Relaxed crystal structures

K2MnNb6Cl18 (R-3), relaxed in r2SCAN+U:
{"group": "R-3", "cell": {"a": 9.223, "c": 25.384}, "sites": [["K", "6c", 0, 0, 0.2777], ["Mn", "3a", 0, 0, 0], ["Nb", "18f", 0.0426, 0.2007, 0.5469], ["Cl", "18f", 0.0294, 0.2437, 0.9414], ["Cl", "18f", 0.0496, 0.2356, 0.389], ["Cl", "18f", 0.0501, 0.2444, 0.1674]]}

NaMnCl3 (R-3), relaxed in r2SCAN+U:
{"group": "R-3", "cell": {"a": 6.602, "c": 18.603}, "sites": [["Na", "6c", 0, 0, 0.3531], ["Mn", "6c", 0, 0, 0.1595], ["Cl", "18f", 0.3222, 0.0264, 0.2445]]}

Na6MnCl8 (Fm-3m), relaxed in r2SCAN+U:
{"group": "Fm-3m", "cell": {"a": 11.172}, "sites": [["Mn", "4a", 0, 0, 0], ["Na", "24d", 0, 0.25, 0.25], ["Cl", "8c", 0.25, 0.25, 0.25], ["Cl", "24e", 0.2299, 0, 0]]}

Na2Mn3Cl8 (R-3m), relaxed in r2SCAN+U:
{"group": "R-3m", "cell": {"a": 7.459, "c": 19.609}, "sites": [["Na", "6c", 0, 0, 0.1582], ["Mn", "9e", 0.5, 0, 0], ["Cl", "6c", 0, 0, 0.4048], ["Cl", "18h", 0.8252, 0.1748, 0.0733]]}

Na2Ni2MnCl8 (C2/m), relaxed in r2SCAN+U:
{"group": "C2/m", "cell": {"a": 12.696, "b": 7.153, "c": 7.718, "beta": 123.1}, "sites": [["Na", "4i", 0.1562, 0, 0.4766], ["Mn", "2b", 0, 0.5, 0], ["Ni", "4e", 0.25, 0.25, 0], ["Cl", "4i", 0.3966, 0, 0.2086], ["Cl", "4i", 0.8933, 0, 0.2085], ["Cl", "8j", 0.1646, 0.2559, 0.2147]]}

Na2Mn2Cl7 (C2/m), relaxed in r2SCAN+U:
{"group": "C2/m", "cell": {"a": 13.138, "b": 3.731, "c": 10.709, "beta": 89.85}, "sites": [["Na", "4i", 0.1865, 0, 0.3426], ["Mn", "4i", 0.918, 0, 0.1979], ["Cl", "2a", 0, 0, 0], ["Cl", "4i", 0.8349, 0, 0.3962], ["Cl", "4i", 0.5397, 0, 0.2723], ["Cl", "4i", 0.3075, 0, 0.1274]]}

Na2Mn2Cl7 (C2/m), relaxed in r2SCANh:
{"group": "C2/m", "cell": {"a": 13.126, "b": 3.715, "c": 10.653, "beta": 89.69}, "sites": [["Na", "4i", 0.187, 0, 0.3422], ["Mn", "4i", 0.9183, 0, 0.1974], ["Cl", "2a", 0, 0, 0], ["Cl", "4i", 0.8357, 0, 0.3956], ["Cl", "4i", 0.54, 0, 0.2708], ["Cl", "4i", 0.309, 0, 0.1266]]}

Na6Mn2Cl11 (P-1), relaxed in r2SCAN+U:
{"group": "P-1", "cell": {"a": 6.679, "b": 6.695, "c": 10.479, "alpha": 81.7, "beta": 89.04, "gamma": 78.29}, "sites": [["Na", "2i", 0.5782, 0.4666, 0.6794], ["Na", "2i", 0.3033, 0.1206, 0.1276], ["Na", "2i", 0.0475, 0.7247, 0.5905], ["Mn", "2i", 0.8621, 0.8285, 0.2237], ["Cl", "1a", 0, 0, 0], ["Cl", "2i", 0.7284, 0.6465, 0.4464], ["Cl", "2i", 0.1424, 0.9045, 0.3428], ["Cl", "2i", 0.5852, 0.748, 0.1146], ["Cl", "2i", 0.6523, 0.1544, 0.2631], ["Cl", "2i", 0.0805, 0.4988, 0.1951]]}

Na2Mn4Cl11 (C2/m), relaxed in r2SCAN+U:
{"group": "C2/m", "cell": {"a": 13.342, "b": 3.707, "c": 16.639, "beta": 80.79}, "sites": [["Na", "4i", 0.1365, 0, 0.222], ["Mn", "4i", 0.8907, 0, 0.1284], ["Mn", "4i", 0.7095, 0, 0.4133], ["Cl", "2a", 0, 0, 0], ["Cl", "4i", 0.7766, 0, 0.2609], ["Cl", "4i", 0.4973, 0, 0.1818], ["Cl", "4i", 0.2881, 0, 0.085], ["Cl", "4i", 0.0923, 0, 0.3912], ["Cl", "4i", 0.3373, 0, 0.4343]]}

Na2Cu2Mn2Cl11 (P-1), relaxed in r2SCAN+U:
{"group": "P-1", "cell": {"a": 7.047, "b": 3.68, "c": 16.375, "alpha": 94.67, "beta": 104.73, "gamma": 73.92}, "sites": [["Na", "2i", 0.4855, 0.842, 0.2254], ["Mn", "2i", 0.9064, 0.0949, 0.1326], ["Cu", "2i", 0.8293, 0.2363, 0.4171], ["Cl", "1a", 0, 0, 0], ["Cl", "2i", 0.7982, 0.1982, 0.2678], ["Cl", "2i", 0.1688, 0.4938, 0.1915], ["Cl", "2i", 0.6601, 0.6986, 0.0861], ["Cl", "2i", 0.593, 0.8024, 0.402], ["Cl", "2i", 0.1019, 0.7176, 0.4354]]}

Na2MgMn4Cl13 (C2/m), relaxed in r2SCAN+U:
{"group": "C2/m", "cell": {"a": 13.403, "b": 3.698, "c": 19.38, "beta": 97.78}, "sites": [["Na", "4i", 0.2171, 0, 0.1889], ["Mg", "2d", 0, 0.5, 0.5], ["Mn", "4i", 0.9374, 0, 0.1096], ["Mn", "4i", 0.8616, 0, 0.3528], ["Cl", "2a", 0, 0, 0], ["Cl", "4i", 0.8708, 0, 0.2221], ["Cl", "4i", 0.563, 0, 0.1558], ["Cl", "4i", 0.3194, 0, 0.0718], ["Cl", "4i", 0.2362, 0, 0.3341], ["Cl", "4i", 0.4958, 0, 0.371], ["Cl", "4i", 0.8709, 0, 0.4837]]}

Na2MgMn3Cl11 (Cm), relaxed in r2SCAN+U:
{"group": "Cm", "cell": {"a": 13.378, "b": 3.692, "c": 16.588, "beta": 80.44}, "sites": [["Na", "2a", 0.1365, 0, 0.222], ["Na", "2a", 0.8654, 0, 0.7761], ["Mn", "2a", 0.8919, 0, 0.1294], ["Mn", "2a", 0.1115, 0, 0.8712], ["Mn", "2a", 0.7133, 0, 0.4142], ["Mg", "2a", 0.2942, 0, 0.5851], ["Cl", "2a", 0.0038, 0, 0.0044], ["Cl", "2a", 0.7768, 0, 0.2601], ["Cl", "2a", 0.2265, 0, 0.7387], ["Cl", "2a", 0.4957, 0, 0.1855], ["Cl", "2a", 0.5027, 0, 0.8212], ["Cl", "2a", 0.2908, 0, 0.085], ["Cl", "2a", 0.7133, 0, 0.9165], ["Cl", "2a", 0.0958, 0, 0.3914], ["Cl", "2a", 0.9085, 0, 0.6059], ["Cl", "2a", 0.3402, 0, 0.4315], ["Cl", "2a", 0.6676, 0, 0.5646]]}

Na2NiMn4Cl13 (C2/m), relaxed in r2SCAN+U:
{"group": "C2/m", "cell": {"a": 13.412, "b": 3.67, "c": 19.282, "beta": 98.14}, "sites": [["Na", "4i", 0.2197, 0, 0.1904], ["Ni", "2d", 0, 0.5, 0.5], ["Mn", "4i", 0.9389, 0, 0.1105], ["Mn", "4i", 0.8634, 0, 0.3553], ["Cl", "2a", 0, 0, 0], ["Cl", "4i", 0.8742, 0, 0.2245], ["Cl", "4i", 0.5652, 0, 0.157], ["Cl", "4i", 0.3198, 0, 0.0727], ["Cl", "4i", 0.2373, 0, 0.3362], ["Cl", "4i", 0.4979, 0, 0.3755], ["Cl", "4i", 0.8762, 0, 0.4864]]}

Na2NiMn4Cl13 (P-1), relaxed in r2SCAN+U:
{"group": "P-1", "cell": {"a": 9.8, "b": 15.902, "c": 8.723, "alpha": 114.25, "beta": 118.18, "gamma": 101.97}, "sites": [["Na", "2i", 0.2772, 0.1589, 0.5089], ["Na", "2i", 0.771, 0.443, 0.4498], ["Ni", "2i", 0.9279, 0.3845, -0.0023], ["Mn", "2i", 0.3766, 0.074, -0.0071], ["Mn", "2i", 0.7685, 0.1557, -0.0023], ["Mn", "2i", 0.1636, 0.2326, 0.0048], ["Mn", "2i", 0.3125, 0.4621, -0.0048], ["Cl", "2i", 0.3274, 0.1821, 0.2413], ["Cl", "2i", 0.6852, 0.2347, 0.2036], ["Cl", "2i", 0.0699, 0.3332, 0.2304], ["Cl", "2i", 0.436, 0.404, 0.2291], ["Cl", "2i", 0.8642, 0.481, 0.2265], ["Cl", "2i", 0.2091, 0.5544, 0.2147], ["Cl", "2i", 0.6111, 0.6264, 0.2364], ["Cl", "2i", 0.9929, 0.7034, 0.2162], ["Cl", "2i", 0.3481, 0.7822, 0.211], ["Cl", "2i", 0.7929, 0.88, 0.2477], ["Cl", "2i", 0.1464, 0.9251, 0.2033], ["Cl", "2i", 0.5291, 0.0152, 0.2293], ["Cl", "2i", 0.9031, 0.1039, 0.2203]]}

Na2NiMn4Cl13 (P-1), relaxed in r2SCAN+U:
{"group": "P-1", "cell": {"a": 9.762, "b": 15.819, "c": 6.918, "alpha": 78.53, "beta": 75.09, "gamma": 102.25}, "sites": [["Na", "2i", 0.2322, 0.1342, 0.5271], ["Na", "2i", 0.4299, 0.3779, 0.5028], ["Ni", "2i", 0.9199, 0.3853, 0.0186], ["Mn", "2i", 0.3794, 0.0726, 0.0061], ["Mn", "2i", 0.7603, 0.1613, 0.0153], ["Mn", "2i", 0.1391, 0.2247, 0.0401], ["Mn", "2i", 0.3045, 0.4647, 0.0191], ["Cl", "2i", 0.1361, 0.0744, 0.2389], ["Cl", "2i", 0.5211, 0.158, 0.2039], ["Cl", "2i", 0.8917, 0.2395, 0.2424], ["Cl", "2i", 0.2686, 0.3072, 0.2498], ["Cl", "2i", 0.6881, 0.3927, 0.2175], ["Cl", "2i", 0.0479, 0.4699, 0.2124], ["Cl", "2i", 0.4508, 0.5354, 0.2288], ["Cl", "2i", 0.835, 0.6208, 0.1897], ["Cl", "2i", 0.1998, 0.6966, 0.1863], ["Cl", "2i", 0.6314, 0.7854, 0.2291], ["Cl", "2i", 0.0078, 0.8428, 0.1798], ["Cl", "2i", 0.3638, 0.9186, 0.2189], ["Cl", "2i", 0.7268, 0.0175, 0.2221]]}
